Relaxed structures: amorphous Fe60B26Co14

A learned potential made each cell by melting and quenching, and DFT then relaxed it at 0 K.

A cell of the glass, with its volume free (26 B, 14 Co and 60 Fe atoms), relaxed in r2SCAN:
100
Lattice="9.9908 0 0 0 9.9908 0 0 0 9.9908" pbc="T T T"
Co 4.622 7.212 0.029
Fe 4.22 1.057 0.193
Fe 7.332 3.931 0.181
B 9.083 5.068 0.254
Fe 2.361 6.55 0.264
Fe 1.388 0.708 0.532
Fe 8.871 9.858 0.62
Fe 7.008 1.299 0.748
Fe 8.434 7.227 0.712
Fe 9.275 2.472 0.815
B 4.474 9.015 0.843
Fe 2.715 2.706 0.889
Co 6.479 6.059 0.918
Fe 1.048 4.314 0.977
Fe 0.656 8.173 0.953
Fe 5.361 3.036 1.194
Co 3.924 5.073 1.341
B 0.229 6.128 1.265
Fe 6.524 8.778 1.267
Fe 2.749 8.904 1.919
B 7.526 2.952 2.104
Fe 8.7 4.766 2.198
Fe 5.018 0.365 2.31
B 8.459 8.792 2.355
Fe 4.694 7.33 2.522
Fe 0.236 0.02 2.551
Co 2.022 6.349 2.645
B 4.049 2.247 2.69
Fe 0.397 2.497 2.887
Co 6.408 4.744 2.861
Fe 7.186 7.197 2.939
Fe 8.049 0.926 2.994
Fe 9.688 7.104 2.98
B 4.653 3.816 3.082
Fe 2.558 3.869 3.078
Fe 2.456 1.149 3.274
Fe 6.059 2.253 3.386
Fe 0.467 4.727 3.835
Fe 1.434 8.664 3.954
Co 8.294 3.131 4.11
Fe 4.105 5.455 4.145
Fe 3.776 9.248 4.072
Fe 6.39 9.407 4.078
B 3.042 7.272 4.218
B 4.644 1.031 4.373
B 6.222 6.023 4.45
Co 8.306 5.757 4.483
Fe 8.837 8.726 4.504
B 1.693 2.625 4.67
Fe 0.195 0.98 4.878
Fe 3.912 2.899 4.937
B 7.185 7.424 5.044
B 7.963 0.533 5.237
B 0.083 3.125 5.153
Fe 6.319 4.082 5.234
Fe 5.028 7.502 5.182
Fe 0.997 6.614 5.288
Co 6.32 1.65 5.651
Fe 2.753 0.957 5.849
Fe 1.996 4.483 5.844
B 3.159 6.44 5.775
B 0.585 8.651 5.855
Co 2.712 8.426 6.055
Fe 4.925 9.734 6.202
Fe 9.015 4.577 6.289
Fe 8.535 2.251 6.524
Fe 7.012 8.775 6.549
B 5.029 3.159 6.623
Co 6.621 6.09 6.564
Fe 8.941 7.137 6.575
Co 9.235 9.855 6.728
Fe 4.234 5.03 6.827
Fe 0.97 2.531 7.009
B 3.268 3.02 7.063
B 0.574 5.277 7.33
Fe 6.772 3.588 7.615
Fe 2.138 6.626 7.613
Fe 4.504 7.434 7.555
B 3.478 9.752 7.644
Fe 4.84 1.513 7.682
Fe 1.344 9.557 7.65
Fe 7.184 0.746 8.003
Fe 2.556 1.588 8.513
Fe 2.102 4.285 8.528
Co 8.12 5.717 8.478
Fe 9.151 8.472 8.618
Fe 9.71 1.193 8.701
Co 9.513 3.782 8.67
Fe 6.811 7.567 8.701
Fe 5.729 5.447 8.804
B 3.685 5.674 8.838
B 7.971 2.387 8.928
Fe 5.313 9.404 8.878
Fe 4.366 3.51 8.958
B 1.224 8.006 8.978
Fe 0.31 6.218 9.146
B 6.104 2.313 9.203
Co 2.906 8.98 9.434
B 1.045 2.664 9.469
B 7.326 9.368 9.486

A cell of the glass, with its volume free (26 B, 14 Co and 60 Fe atoms), relaxed in r2SCAN:
100
Lattice="10.0169 0 0 0 10.0169 0 0 0 10.0169" pbc="T T T"
B 9.964 6.667 0.036
Fe 3.111 9.004 0.095
Fe 2.688 1.732 0.271
Fe 8.398 5.138 0.283
Fe 5.133 5.387 0.282
Fe 8.807 0.323 0.428
Fe 4.907 2.796 0.421
Fe 8.128 7.764 0.401
Fe 7.715 2.645 1.026
Fe 1.068 5.107 1.015
Co 3.247 6.391 0.979
Fe 0.569 8.693 1.076
B 0.971 0.755 1.172
Fe 5.005 0.552 1.318
Fe 0.122 2.638 1.47
B 6.54 9.113 1.456
Fe 6.22 7.025 1.573
Fe 2.96 3.88 1.805
Co 6.378 4.363 1.827
Co 4.494 8.381 2.029
B 3.602 1.851 2.136
B 8.016 6.381 2.082
Co 9.896 6.647 2.132
Fe 2.611 0.02 2.208
Fe 7.249 0.835 2.38
Fe 2.236 7.704 2.508
Fe 8.555 4.488 2.702
Fe 8.21 8.567 2.733
Fe 9.959 0.244 2.872
Fe 4.647 5.581 2.93
B 2.369 5.694 2.882
Fe 5.054 2.868 3.04
B 7.154 2.857 3.053
Fe 1.706 2.04 3.22
B 6.804 5.86 3.196
B 0.299 8.22 3.27
Fe 0.733 4.437 3.375
Fe 5.908 9.323 3.733
B 3.701 8.82 3.758
Fe 8.963 2.4 3.914
Fe 3.935 0.94 4.109
B 8.2 0.252 4.173
Fe 8.521 6.604 4.223
Fe 2.956 4.143 4.297
Co 1.831 9.066 4.416
Fe 6.681 4.257 4.49
Fe 1.032 6.608 4.542
Co 3.451 6.872 4.464
Co 6.598 1.568 4.627
Fe 5.985 6.958 4.791
B 0.765 3.075 4.858
Fe 9.345 8.739 5.037
B 4.714 5.087 5.055
Fe 0.383 0.97 5.151
Fe 8.992 4.58 5.353
Co 4.846 2.97 5.511
B 8.357 1.226 5.662
B 2.401 0.446 5.793
Fe 3.955 9.057 5.845
Co 2.438 2.402 5.857
Fe 7.155 9.392 5.999
Fe 1.248 4.695 6.086
B 4.149 1.144 6.185
B 4.445 6.409 6.188
Fe 7.785 6.846 6.566
Fe 9.739 2.723 6.692
Fe 2.558 7.225 6.707
Fe 1.05 9.079 6.75
Fe 3.57 4.571 6.837
Fe 6.005 4.975 6.83
Fe 7.065 2.454 6.879
Fe 0.134 6.663 6.908
B 1.133 1.148 7.037
B 8.988 8.511 7.021
Fe 5.561 7.776 7.153
Co 9.051 0.497 7.442
Co 5.412 0.152 7.521
Co 8.363 4.734 7.642
B 2.019 5.509 7.808
Fe 2.945 0.528 7.86
Fe 4.553 2.447 7.925
Fe 1.794 2.902 8.034
B 3.873 8.688 8.1
Fe 4.078 6.431 8.406
Co 7.485 8.83 8.397
B 2.007 8.77 8.455
B 4.848 4.4 8.552
B 8.861 6.55 8.654
Co 0.388 4.814 8.753
Fe 6.71 6.361 8.833
Fe 9.905 8.431 8.823
Fe 9.045 2.669 9.007
Fe 6.726 3.695 9.024
Fe 0.818 0.683 9.091
B 4.477 0.73 9.336
Fe 6.696 1.142 9.262
Fe 1.807 6.897 9.274
Fe 2.976 4.396 9.409
Fe 5.485 8.563 9.648
B 1.253 3.311 9.969

A cell of the glass, with its volume free (26 B, 14 Co and 60 Fe atoms), relaxed in r2SCAN:
100
Lattice="10.0152 0 0 0 10.0152 0 0 0 10.0152" pbc="T T T"
Co 1.119 1.27 0.011
Fe 6.578 0.472 0.12
Fe 7.041 3.292 0.15
Fe 9.503 9.223 0.27
Fe 4.124 4.349 0.673
B 4.556 0.722 0.946
Fe 6.274 5.53 0.997
Fe 3.929 7.053 1.004
B 6.012 7.775 0.991
Co 1.553 3.81 1.086
Fe 8.883 4.527 1.075
Co 2.905 9.488 1.105
B 0.6 5.742 1.253
Fe 2.962 2.027 1.405
Fe 8.467 7.096 1.518
Co 1.038 7.746 1.546
B 9.336 0.615 1.743
Fe 5.479 2.297 2.101
B 7.116 3.886 2.095
Fe 7.428 9.302 2.076
Fe 7.88 2.023 2.218
Co 5.049 9.146 2.203
B 4.496 5.49 2.41
Fe 2.355 5.726 2.445
B 9.481 8.893 2.436
Fe 1.246 0.202 2.479
Fe 0.258 2.39 2.493
B 0.339 4.497 2.495
B 7.62 5.484 2.583
Fe 6.027 6.949 2.897
Co 2.9 8.026 2.967
Fe 3.68 3.582 3.229
B 2.085 2.163 3.385
Fe 9.772 6.246 3.375
Fe 3.721 0.806 3.451
Fe 8.647 4.039 3.663
Fe 5.929 4.544 3.686
Fe 6.293 0.692 3.844
Fe 8.83 0.518 3.892
B 6.284 8.664 3.911
Fe 1.395 4.147 4.142
Fe 8.281 8.04 4.107
Fe 0.727 8.52 4.077
B 7.746 5.841 4.246
B 7.444 2.425 4.324
Fe 3.891 5.898 4.402
B 2.598 9.303 4.507
Fe 4.387 8.308 4.713
Co 1.353 0.786 4.834
Fe 1.575 6.463 5.019
Fe 5.364 2.314 5.228
Fe 9.551 2.416 5.157
B 4.261 4.082 5.304
Fe 6.407 6.904 5.341
Fe 2.713 2.583 5.385
Fe 7.087 4.149 5.711
Fe 3.824 0.403 5.916
B 0.081 7.762 5.88
Fe 6.747 9.399 5.867
Fe 8.76 6.074 6.055
B 8.419 8.162 6.148
B 3.251 6.929 6.152
Fe 9.616 9.911 6.172
Fe 7.543 1.624 6.275
Fe 0.248 4.303 6.363
Co 2.035 8.589 6.382
Fe 2.604 4.844 6.704
Fe 4.851 5.667 6.664
Fe 4.834 8.28 7.011
B 6.958 5.579 7.21
Fe 4.072 2.949 7.303
B 1.636 3.011 7.26
Fe 1.815 0.904 7.39
B 6.16 2.753 7.376
Fe 0.996 6.469 7.466
Co 7.179 7.509 7.468
Fe 9.791 2.061 7.602
Fe 5.441 0.765 7.677
Fe 8.095 3.688 7.842
B 3.345 9.396 7.831
Fe 9.531 8.2 7.943
Co 8.032 0.045 8.121
Fe 3.241 7.085 8.253
B 6.279 9.031 8.304
B 0.09 0.197 8.484
B 7.195 1.864 8.496
Co 5.842 4.444 8.504
B 3.861 4.957 8.591
Fe 0.321 4.261 8.883
Fe 8.05 5.769 9.033
Fe 5.507 6.706 9.038
Co 2.574 3.254 9.051
Fe 3.3 0.922 9.179
Fe 1.7 8.746 9.174
Fe 5.018 2.346 9.595
Fe 4.661 8.968 9.569
Co 9.982 6.736 9.659
Fe 7.476 8.129 9.711
Co 2.219 5.754 9.796
Fe 8.88 1.75 9.904

A cell of the glass, with its volume free (26 B, 14 Co and 60 Fe atoms), relaxed in r2SCAN:
100
Lattice="10.0175 0 0 0 10.0175 0 0 0 10.0175" pbc="T T T"
Fe 3.234 5 0.022
Fe 6.9 3.506 0.137
Fe 8.156 5.689 0.182
Fe 4.17 7.345 0.282
Fe 8.051 0.606 0.433
B 8.341 8.223 0.384
Fe 2.587 0.855 0.814
Fe 1.648 3.144 0.872
Fe 9.151 3.093 0.97
Fe 4.244 2.69 1.067
B 3.373 9.077 1.063
Fe 5.337 9.779 1.131
Fe 0.059 9.458 1.225
Co 5.239 4.96 1.279
Fe 6.543 7.133 1.316
Fe 1.059 5.478 1.423
Fe 1.851 7.827 1.539
B 0.511 1.553 1.583
Fe 9.359 7.24 1.947
Fe 6.512 1.768 1.997
B 3.424 6.279 1.958
Fe 7.618 9.02 2.292
Fe 8.831 5.039 2.411
Fe 2.929 4.419 2.511
Fe 4.442 8.092 2.608
Co 4.36 0.97 2.799
Fe 8.762 1.054 2.827
B 0.784 0.668 2.988
Co 2.346 2.119 3.09
Fe 6.602 5.522 3.093
Fe 0.209 2.989 3.28
Fe 2.471 9.515 3.255
B 5.967 9.823 3.278
Fe 7.624 3.247 3.419
Co 4.929 3.429 3.488
Fe 1.972 6.8 3.623
Fe 0.135 8.798 3.725
Fe 4.433 5.978 3.999
Fe 8.46 7.191 4.08
Co 0.299 5.179 4.273
Fe 5.924 7.929 4.449
B 3.907 1.962 4.484
B 8.185 5.02 4.465
B 3.621 7.953 4.544
Fe 6.17 1.66 4.704
B 8.288 1.69 4.712
Fe 7.592 9.642 4.695
Fe 2.669 4.127 4.794
Fe 4.51 9.88 4.845
Fe 0.217 0.994 4.999
B 6.941 6.196 5.05
B 0.898 3.202 5.322
B 0.506 7.037 5.3
Fe 6.402 4.281 5.397
Fe 1.885 8.742 5.537
Co 8.825 3.385 5.676
Fe 2.454 1.268 5.85
B 4.39 4.996 5.776
Co 2.721 6.459 5.83
B 7.415 7.653 5.934
Fe 9.308 8.638 6.143
Fe 4.316 2.977 6.177
Fe 8.78 6.009 6.213
Fe 4.211 8.353 6.517
Co 8.406 0.905 6.605
B 2.186 3.284 6.598
Co 0.878 4.978 6.582
Co 5.699 6.448 6.627
Fe 6.439 9.269 6.973
Fe 6.52 2.382 7.232
Fe 0.393 2.459 7.221
B 5.394 4.488 7.213
Co 0.852 0.1 7.332
Fe 4.419 0.958 7.279
Co 3.322 4.767 7.493
Fe 0.813 7.302 7.509
B 2.693 9.296 7.451
Fe 7.418 4.583 7.846
Fe 7.797 7.231 8.095
B 9.31 5.698 8.209
Fe 3.222 6.999 8.159
B 7.415 0.482 8.341
B 5.306 7.737 8.256
B 2.519 0.659 8.586
Fe 2.447 2.753 8.581
Fe 9.097 9.27 8.612
Fe 8.52 2.188 8.653
Co 4.854 3.394 8.831
B 9.049 4.159 9.036
Fe 1.08 5.011 8.971
Fe 5.615 5.778 9.037
Fe 4.186 9.371 8.982
B 0.375 3.122 9.205
B 3.94 1.479 9.304
Fe 5.95 1.311 9.423
Fe 1.782 8.821 9.381
Fe 0.563 1.136 9.539
Fe 6.606 8.776 9.47
Co 9.965 7.195 9.699
B 1.938 6.733 9.77
